Relaxed structures: amorphous B48Si37Ge15 oxide

A learned potential made each cell by melting and quenching, and DFT then relaxed it at 0 K.

A cell of the glass, with its volume free (B18Ge5O65Si14), relaxed in r2SCAN+rVV10:
102
Lattice="11.5876 0 0 0 11.5876 0 0 0 11.5876" pbc="T T T"
Si 9.157 8.22 0.003
O 6.621 3.048 0.095
Si 0.255 9.717 0.078
O 4.329 9.886 0.107
O 3.731 7.129 0.441
O 8.227 9.397 0.594
O 1.511 8.845 0.673
O 3.623 4.817 1.089
O 9.25 7.04 1.105
Ge 2.972 9.68 1.169
O 11.235 10.73 1.155
O 2.445 11.348 1.199
O 3.376 2.269 1.415
B 6.294 2.637 1.359
B 3.74 6.127 1.391
O 10.646 5.183 1.5
B 10.328 6.5 1.727
B 7.959 10.193 1.676
O 6.688 1.411 1.794
O 0.55 3.356 1.79
B 0.25 4.671 1.959
O 6.644 10.459 1.968
Si 3.96 3.609 2.124
Si 3.036 0.882 2.187
O 5.575 3.456 2.195
O 8.953 10.729 2.46
Si 10.514 11.17 2.526
O 1.144 5.526 2.572
O 11.123 7.277 2.554
Si 6.064 0.213 2.689
O 10.613 1.194 2.664
O 3.892 6.503 2.687
O 3.529 9.149 2.72
O 4.447 0.322 2.783
B 0.778 6.806 2.93
Ge 0.402 2.187 3.083
O 1.856 1.191 3.265
Si 3.267 7.751 3.497
O 3.359 3.753 3.615
O 1.653 7.584 3.618
O 11.275 10.503 3.79
O 6.627 0.267 4.213
O 0.186 3.106 4.538
O 4.045 7.754 4.9
O 5.652 9.805 4.883
B 6.483 10.857 5.127
Si 3.249 3.823 5.229
Si 0.058 10.782 5.338
O 2.392 5.169 5.619
O 11.579 0.76 5.699
O 1.536 10.201 5.685
O 4.744 3.742 5.836
Si 4.927 8.726 5.849
O 2.484 2.545 5.885
Ge 0.744 2.295 6.054
O 6.448 5.364 6.106
O 10.503 10.009 6.199
B 5.975 4.089 6.289
O 7.186 10.94 6.294
O 1.75 7.792 6.615
O 6.041 7.912 6.676
O 3.841 9.455 6.816
Si 2.222 9.321 6.856
O 6.73 3.16 6.952
Ge 2.245 6.184 7.026
O 0.065 3.403 7.212
Si 6.679 6.524 7.206
B 6.965 0.266 7.259
O 8.253 6.666 7.524
B 10.218 9.918 7.52
O 9.32 3.14 7.599
O 3.88 6.131 7.611
O 5.674 0.48 7.712
O 7.984 0.999 7.775
B 10.487 3.799 7.77
O 1.424 1.236 7.909
O 9.081 9.267 7.924
Si 7.863 2.614 7.964
O 1.121 5.706 8.262
O 1.783 9.849 8.329
B 11.375 5.975 8.43
B 2.491 1.074 8.501
O 10.458 4.962 8.51
O 10.902 7.26 8.545
O 11.033 10.434 8.494
O 5.968 6.071 8.613
Ge 9.179 7.668 8.599
B 4.615 6.038 8.748
B 0.674 10.255 9.029
Si 5.128 0.351 9.216
O 3.569 0.906 9.177
O 7.426 2.953 9.489
O 5.146 10.376 9.566
O 4.046 5.911 9.998
O 4.326 8.214 9.985
O 8.51 7.657 10.212
O 5.893 1.276 10.284
B 4.584 9.483 10.432
O 0.836 10.494 10.368
B 6.66 2.415 10.479
B 4.02 7.071 10.695
O 10.67 8.692 11.227

A cell of the glass, with its volume free (B18Ge6O65Si13), relaxed in r2SCAN+rVV10:
102
Lattice="11.3244 0 0 0 11.3244 0 0 0 11.3244" pbc="T T T"
Ge 2.636 5.298 0.263
O 1.142 8.384 0.423
O 9.128 0.092 0.516
O 6.852 0.81 0.464
O 6.892 7.541 0.502
Si 3.971 2.611 0.619
O 7.864 3.234 0.736
Si 8.214 4.805 0.701
O 5.489 3.112 0.816
B 7.922 0.257 1.157
B 6.68 2.945 1.444
O 6.866 5.405 1.468
B 6.587 6.751 1.582
O 9.444 5.262 1.667
O 2.734 5.244 1.985
Si 1.312 8.33 2.03
O 3.309 2.358 2.061
O 2.857 7.981 2.379
O 7.724 11.232 2.464
O 0.878 9.757 2.67
O 6.726 2.71 2.808
O 0.41 7.172 2.778
O 6.11 7.196 2.787
B 8.894 5.238 2.94
B 3.38 5.177 3.182
B 3.681 2.696 3.329
O 8.635 4.016 3.485
O 8.445 6.41 3.497
B 8.501 10.817 3.518
O 9.866 10.984 3.456
B 3.177 7.571 3.651
B 7.529 3.249 3.778
O 3.788 4 3.752
O 3.582 6.299 3.94
B 10.946 7.154 3.909
Ge 11.084 9.869 3.995
Si 6.992 6.831 4.127
O 3.931 1.677 4.193
O 10.346 8.305 4.364
O 10.776 5.984 4.591
O 7.923 10.301 4.639
O 3.028 8.456 4.68
O 7.058 8.146 5.009
O 7.229 3.122 5.108
O 6.489 5.609 5.073
B 7.731 9.236 5.463
O 0.604 10.151 5.5
O 0.101 1.323 5.918
Ge 3.667 1.635 5.903
O 11.171 3.948 6.029
Si 7.306 4.511 5.979
Si 10.382 5.337 6.033
B 2.594 8.254 5.962
O 3.095 0.004 6.144
O 8.796 5.11 6.228
O 2.445 2.806 6.335
O 1.794 7.192 6.267
Si 0.027 11.193 6.602
O 5.112 1.888 6.843
Ge 0.759 2.705 6.76
O 8.129 9.165 6.779
O 9.789 10.828 6.836
O 2.957 9.111 6.938
B 3.624 10.3 6.851
O 10.952 6.224 7.28
O 6.648 4.215 7.428
B 9.214 9.724 7.383
Si 1.195 6.522 7.612
O 4.783 10.412 7.568
O 1.964 5.073 7.863
O 0.798 11.208 8.037
Ge 5.493 3.07 8.061
B 3.318 5.049 8.141
O 3.91 6.295 8.236
O 3.989 3.895 8.415
O 0.424 2.45 8.467
O 9.818 9.16 8.49
O 1.319 7.479 8.92
Si 0.59 1.003 9.213
Si 4.81 10.075 9.153
O 6.113 2.195 9.448
B 9.393 8.228 9.391
O 8.056 7.945 9.472
O 4.782 8.505 9.48
Si 4.558 6.922 9.58
O 8.378 0.863 9.69
O 6.019 6.246 9.706
O 6.132 10.808 9.701
O 3.448 10.694 9.78
Si 6.803 0.886 10.131
O 10.68 0.645 10.167
O 1.867 1.073 10.186
O 10.219 7.611 10.298
B 3.099 0.544 10.367
Si 7.343 6.838 10.391
Ge 0.593 7.298 10.501
B 9.394 0.54 10.555
O 8.32 5.544 10.606
O 3.667 6.535 10.887
O 4.015 1.217 11.122
O 3.136 3.712 11.081
O 0.998 5.676 11.075

A cell of the glass, with its volume free (B18Ge5O65Si14), relaxed in r2SCAN+rVV10:
102
Lattice="11.1289 0 0 0 11.1289 0 0 0 11.1289" pbc="T T T"
O 2.033 8.368 0.14
O 1.651 5.755 0.168
B 8.099 0.492 0.335
O 6.748 0.739 0.539
O 7.487 3.896 0.473
O 8.357 7.787 0.454
B 4.395 3.921 0.555
Si 9.062 4.3 0.562
O 10.708 7.566 0.592
Si 6.768 8.066 0.55
O 1.669 2.144 0.711
O 4.734 5.252 0.728
B 9.463 7.043 0.745
Si 1.158 7.176 0.769
B 5.994 10.812 0.95
O 6.593 9.585 1.066
O 9.314 5.755 1.207
O 4.948 2.922 1.334
O 4.687 11.015 1.269
O 8.949 0.765 1.362
O 9.722 3.228 1.607
O 5.985 7.102 1.573
B 5.607 5.804 1.66
Ge 6.508 3.469 1.883
Si 1.497 1.688 2.242
O 0.219 0.689 2.29
O 1.481 6.927 2.329
Si 8.978 2.008 2.398
O 6.188 5.024 2.643
O 7.451 2.407 2.848
O 2.742 0.903 2.912
O 0.704 9.291 2.923
Ge 4.088 10.96 2.883
O 3.561 9.325 3.211
O 1.3 2.938 3.272
Si 0.998 7.838 3.547
Ge 10.932 10.65 3.524
O 9.316 9.974 3.685
O 9.625 1.653 3.861
O 5.345 0.311 3.99
O 10.853 7.222 4.29
B 1.899 2.901 4.508
B 9.545 6.859 4.481
O 8.586 7.83 4.492
B 3.269 8.848 4.453
O 2.231 7.953 4.612
O 3.121 3.459 4.747
O 9.297 5.535 4.688
B 8.977 9.143 4.724
B 9.43 2.263 5.095
O 0.502 10.938 5.113
B 5.321 0.901 5.225
O 8.658 3.354 5.222
B 8.476 4.699 5.38
O 3.958 9.283 5.544
O 1.348 2.247 5.596
O 4.263 1.624 5.691
B 3.691 2.848 5.865
O 6.425 0.704 6.017
O 9.031 9.594 6.013
Si 0.395 1.057 6.148
O 10.027 1.696 6.185
O 7.487 5.132 6.21
O 3.36 6.256 6.336
O 0.989 6.218 6.555
B 2.175 6.922 6.635
O 6.456 2.824 7.041
B 6.829 1.512 7.051
O 3.628 3.422 7.102
Si 3.542 9.133 7.103
O 2.228 8.17 7.24
B 9.106 8.938 7.22
O 9.77 7.74 7.319
Si 6.823 4.338 7.47
Ge 3.853 5.099 7.549
O 0.8 0.559 7.632
Ge 10.808 6.409 7.696
O 3.189 10.618 7.656
O 9.853 4.946 7.821
O 5.537 5.194 7.924
O 4.806 8.518 7.914
O 7.618 0.99 8.034
O 8.519 9.516 8.3
Si 2.031 0.123 8.605
O 7.812 4.259 8.748
B 9.131 4.513 8.924
O 2.954 5.617 8.94
Si 7.706 10.771 8.923
O 0.465 6.403 9.239
O 6.178 10.327 9.264
O 2.532 1.421 9.424
Si 5.23 9.012 9.398
O 1.252 3.726 9.676
Si 1.585 5.324 9.75
O 1.633 10.1 9.694
O 9.671 4.34 10.179
O 6.104 7.912 10.2
O 3.859 9.371 10.176
O 8.537 0.022 10.274
Si 2.24 2.655 10.415
B 2.499 9.27 10.378
O 3.568 3.54 10.686

A cell of the glass, with its volume free (B16Ge6O62Si13), relaxed in r2SCAN+rVV10:
97
Lattice="11.215 0 0 0 11.215 0 0 0 11.215" pbc="T T T"
B 7.259 3.75 0.236
O 5.899 3.544 0.268
O 7.722 5.059 0.26
Ge 0.979 6.82 0.4
O 8.166 2.767 0.563
O 0.295 4.139 0.661
Si 4.9 4.678 0.948
B 2.249 1.229 0.979
O 0.946 1.681 0.961
O 6.538 10.948 0.964
O 10.607 6.603 1.119
Si 9.31 7.555 1.059
Si 10.617 10.4 1.344
O 9.502 0.318 1.59
O 9.801 9.005 1.55
O 2.128 6.548 1.683
Si 0.376 2.982 1.769
O 3.768 3.972 1.814
Si 7.435 5.566 1.8
O 5.815 5.633 1.919
O 3.063 1.484 2.047
Ge 7.824 0.15 2.1
O 8.176 6.968 2.067
Si 8.569 2.899 2.164
O 0.689 10.523 2.319
O 10.153 2.816 2.463
O 8.02 4.339 2.698
Si 3.04 2.929 2.79
O 7.707 1.718 2.886
O 1.467 3.345 2.934
B 1.979 6.877 3.015
O 7.618 10.111 3.286
O 1.362 8.032 3.409
Ge 1.479 9.737 3.658
O 3.145 10.226 3.718
O 2.468 5.993 3.944
O 3.827 2.785 4.176
O 5.323 0.921 4.307
B 8.394 9.61 4.284
O 9.759 9.763 4.326
B 5.048 2.254 4.518
Ge 4.321 10.809 4.853
O 5.976 3.081 5.054
B 1.927 5.589 5.137
O 5.391 9.448 5.09
O 0.699 10.336 5.1
B 10.562 10.565 5.092
O 7.743 8.983 5.313
O 8.091 4.609 5.446
O 0.674 6.028 5.464
B 6.574 9.592 5.742
O 10.063 0.415 5.765
O 9.604 6.38 5.815
O 2.658 4.757 5.92
Si 7.201 3.382 6.036
B 10.747 5.698 6.115
B 8.47 5.697 6.186
O 8.128 2.092 6.267
O 3.652 0.154 6.35
O 6.7 10.433 6.821
Si 9.312 1.222 6.933
O 10.612 4.688 7.044
O 3.72 2.677 7.158
O 7.782 6.051 7.319
Si 2.888 4.062 7.353
O 6.637 3.94 7.469
Si 3.575 1.134 7.619
B 7.796 10.276 7.645
O 10.358 2.175 7.708
O 8.662 0.091 7.914
B 6.892 5.204 7.942
O 1.509 3.523 8
Si 11.117 3.554 8.076
O 7.981 9.025 8.182
O 3.623 5.167 8.27
O 2.272 0.597 8.507
O 4.585 0.839 8.915
O 6.296 5.645 9.079
Ge 4.637 6 9.407
O 4.491 7.719 9.351
O 10.594 8.881 9.358
O 10.771 3.875 9.627
Si 3.306 0.129 9.717
Ge 8.859 8.951 9.677
B 4.7 8.945 9.921
O 3.625 9.78 9.856
O 0.98 5.687 10.271
B 0.2 9.244 10.4
O 5.901 9.337 10.473
B 0.272 4.538 10.575
O 8.114 10.254 10.611
O 8.66 7.605 10.777
O 1.166 8.419 10.931
O 4.162 5.522 11.002
O 11.153 10.438 11.026
O 2.795 0.612 11.132
B 6.813 10.181 11.064

A cell of the glass, with its volume free (B18Ge5O65Si14), relaxed in r2SCAN+rVV10:
102
Lattice="11.368 0 0 0 11.368 0 0 0 11.368" pbc="T T T"
O 5.728 7.075 0.002
O 2.044 11.233 0.024
Si 2.258 1.462 0.197
Si 2.98 9.924 0.218
O 7.171 5.035 0.433
O 0.87 2.225 0.538
O 2.092 8.615 0.525
O 8.264 9.299 0.523
Si 5.632 5.549 0.624
B 0.807 8.169 0.622
O 6.428 2.219 0.651
Ge 8.495 11.024 0.66
Si 8.425 5.845 1.073
O 10.117 11.051 1.283
O 3.314 1.761 1.37
O 0.509 7.152 1.489
O 3.967 10.164 1.45
B 0.106 1.902 1.603
B 7.243 1.848 1.687
O 10.23 2.429 1.72
O 9.404 4.809 1.815
O 7.562 0.51 1.873
O 5.266 5.363 2.184
O 7.896 6.848 2.231
O 0.523 0.963 2.528
O 7.782 2.799 2.515
B 4.823 10.452 2.45
Si 9.299 3.397 2.588
Si 3.921 1.605 2.843
B 1.01 6.957 2.753
Si 10.714 11.241 2.791
O 4.994 0.375 2.913
O 2.07 6.144 3.006
O 5.542 9.424 2.982
O 4.615 2.993 3.223
O 0.057 9.87 3.288
O 9.542 8.469 3.446
Si 4.995 4.521 3.546
B 10.88 8.641 3.534
Si 8.426 7.301 3.686
O 0.398 7.609 3.787
O 9.681 0.441 3.881
O 2.815 1.219 3.958
B 3.038 6.377 3.956
O 9.827 3.543 4.114
O 3.845 5.343 4.323
O 2.838 9.955 4.34
Ge 6.46 9.394 4.449
O 7.843 10.435 4.39
B 8.479 0.255 4.497
O 6.275 4.452 4.548
O 9.151 6.16 4.525
O 3.229 7.614 4.489
O 7.163 7.817 4.54
Si 2.584 0.04 5.016
B 2.634 8.74 4.969
O 7.973 1.295 5.221
Ge 9.33 4.663 5.357
B 6.765 3.678 5.56
O 5.534 9.678 5.898
O 1.249 0.325 5.978
B 6.936 1.374 6.116
O 6.173 2.522 6.051
O 1.875 8.736 6.095
O 7.93 4.053 6.178
O 3.451 0.219 6.42
O 10.489 4.998 6.607
O 11.31 7.568 6.746
B 1.291 7.77 6.855
O 6.701 0.387 7.03
B 2.204 0.501 6.99
Si 6.319 10.194 7.232
O 7.619 9.211 7.407
Si 10.539 6.347 7.52
O 2.06 7.032 7.727
O 9.015 6.849 7.814
O 2.004 0.94 8.258
O 4.215 1.816 8.357
O 4.617 4.116 8.546
Si 8.201 8.121 8.457
O 5.418 10.051 8.549
B 5.055 2.833 8.719
B 1.558 6.137 8.656
O 0.186 5.966 8.767
B 2.996 1.613 8.925
O 4.875 6.631 9.189
O 6.287 2.564 9.282
O 2.453 5.445 9.427
O 7 7.64 9.426
O 9.313 8.853 9.382
Si 4.068 5.261 9.549
B 4.871 10.407 9.733
B 5.861 7.152 9.986
O 2.801 2.09 10.186
O 3.837 9.658 10.225
O 5.289 0.1 10.507
O 8.108 0.516 10.522
Ge 6.533 1.336 10.494
Ge 9.508 8.368 11.042
O 4.512 4.814 11.064
O 11.201 8.75 11.24
O 9.219 6.674 11.301

A cell of the glass, with its volume free (B18Ge6O65Si13), relaxed in r2SCAN+rVV10:
102
Lattice="11.2479 0 0 0 11.2479 0 0 0 11.2479" pbc="T T T"
Si 5.622 10.844 0.01
O 1.725 0.685 0.143
O 3.141 5.09 0.115
O 9.263 1.127 0.265
O 4.319 0.466 0.409
Si 1.035 10.506 0.427
Si 1.639 5.519 0.557
O 8.749 9.425 0.779
O 2.12 9.462 0.974
O 7.227 2.764 1.102
O 7.186 7.185 1.052
O 4.146 7.718 1.09
O 6.038 9.912 1.272
Ge 9.439 10.949 1.257
O 0.963 4.308 1.388
O 1.69 6.859 1.459
O 11.129 10.713 1.547
Si 2.669 8.125 1.697
Ge 7.34 8.815 1.667
B 7.517 3.679 2.069
O 8.825 4.171 2.236
O 8.537 0.128 2.71
Si 1.062 3.858 2.925
O 6.564 4.163 2.917
O 4.331 3.307 3.022
B 9.509 3.385 3.12
O 2.06 2.597 3.176
O 2.765 8.466 3.264
O 10.83 3.47 3.433
O 7.526 8.709 3.376
B 9.194 1.023 3.523
O 8.757 2.312 3.594
B 3.357 2.526 3.614
B 5.469 3.777 3.626
O 1.667 5.127 3.746
O 10.331 0.647 4.146
O 0.759 9.881 4.386
Si 2.288 9.401 4.488
O 3.232 10.711 4.501
O 3.717 1.744 4.661
Si 8.262 8.516 4.803
B 2.354 5.122 4.924
O 8.799 6.978 4.926
O 5.447 3.9 5.001
O 9.531 9.496 4.993
Si 10.713 10.579 5.025
O 3.393 5.998 5.095
B 8.208 5.789 5.235
B 3.438 0.565 5.269
O 8.967 4.626 5.276
O 6.882 5.747 5.52
O 2.088 4.164 5.848
O 2.397 8.536 5.843
B 5.972 4.798 5.874
O 7.252 8.901 5.988
O 5.153 7.872 6.1
Ge 3.534 7.285 6.249
O 0.845 2.193 6.355
B 0.994 3.571 6.395
O 10.993 0.08 6.453
B 10.926 1.465 6.492
O 3.456 0.465 6.639
B 6.069 8.741 6.632
O 9.702 2.095 6.657
Ge 9.594 3.853 6.71
O 0.007 4.39 6.902
O 5.526 4.843 7.183
O 2.983 6.749 7.821
O 5.913 9.466 7.783
Si 3.723 1.442 7.888
O 3.082 2.972 7.867
O 8.523 4.453 7.947
O 5.299 1.975 8.017
Ge 4.712 3.667 8.16
O 3.65 9.188 8.416
O 1.086 8.405 8.692
B 4.942 9.521 8.733
Si 2.638 7.991 8.824
O 10.019 8.825 9.012
O 3.236 0.707 9.244
B 0.09 9.068 9.342
Si 8.48 4.247 9.561
O 7.887 7.926 9.555
B 9.259 7.886 9.626
O 4.662 4.308 9.775
O 8.054 2.725 9.855
O 5.267 9.918 9.994
O 9.987 4.515 10.117
O 5.272 7.102 10.245
O 7.376 5.201 10.25
B 10.606 5.717 10.315
O 9.865 6.868 10.333
O 2.973 7.574 10.34
O 0.339 9.983 10.316
O 0.704 5.758 10.512
Ge 6.961 6.849 10.594
B 3.675 4.024 10.689
Si 3.14 1.173 10.804
O 6.799 0.625 10.866
O 3.23 2.77 10.957
B 4.18 7.428 10.996
Si 7.826 1.82 11.166
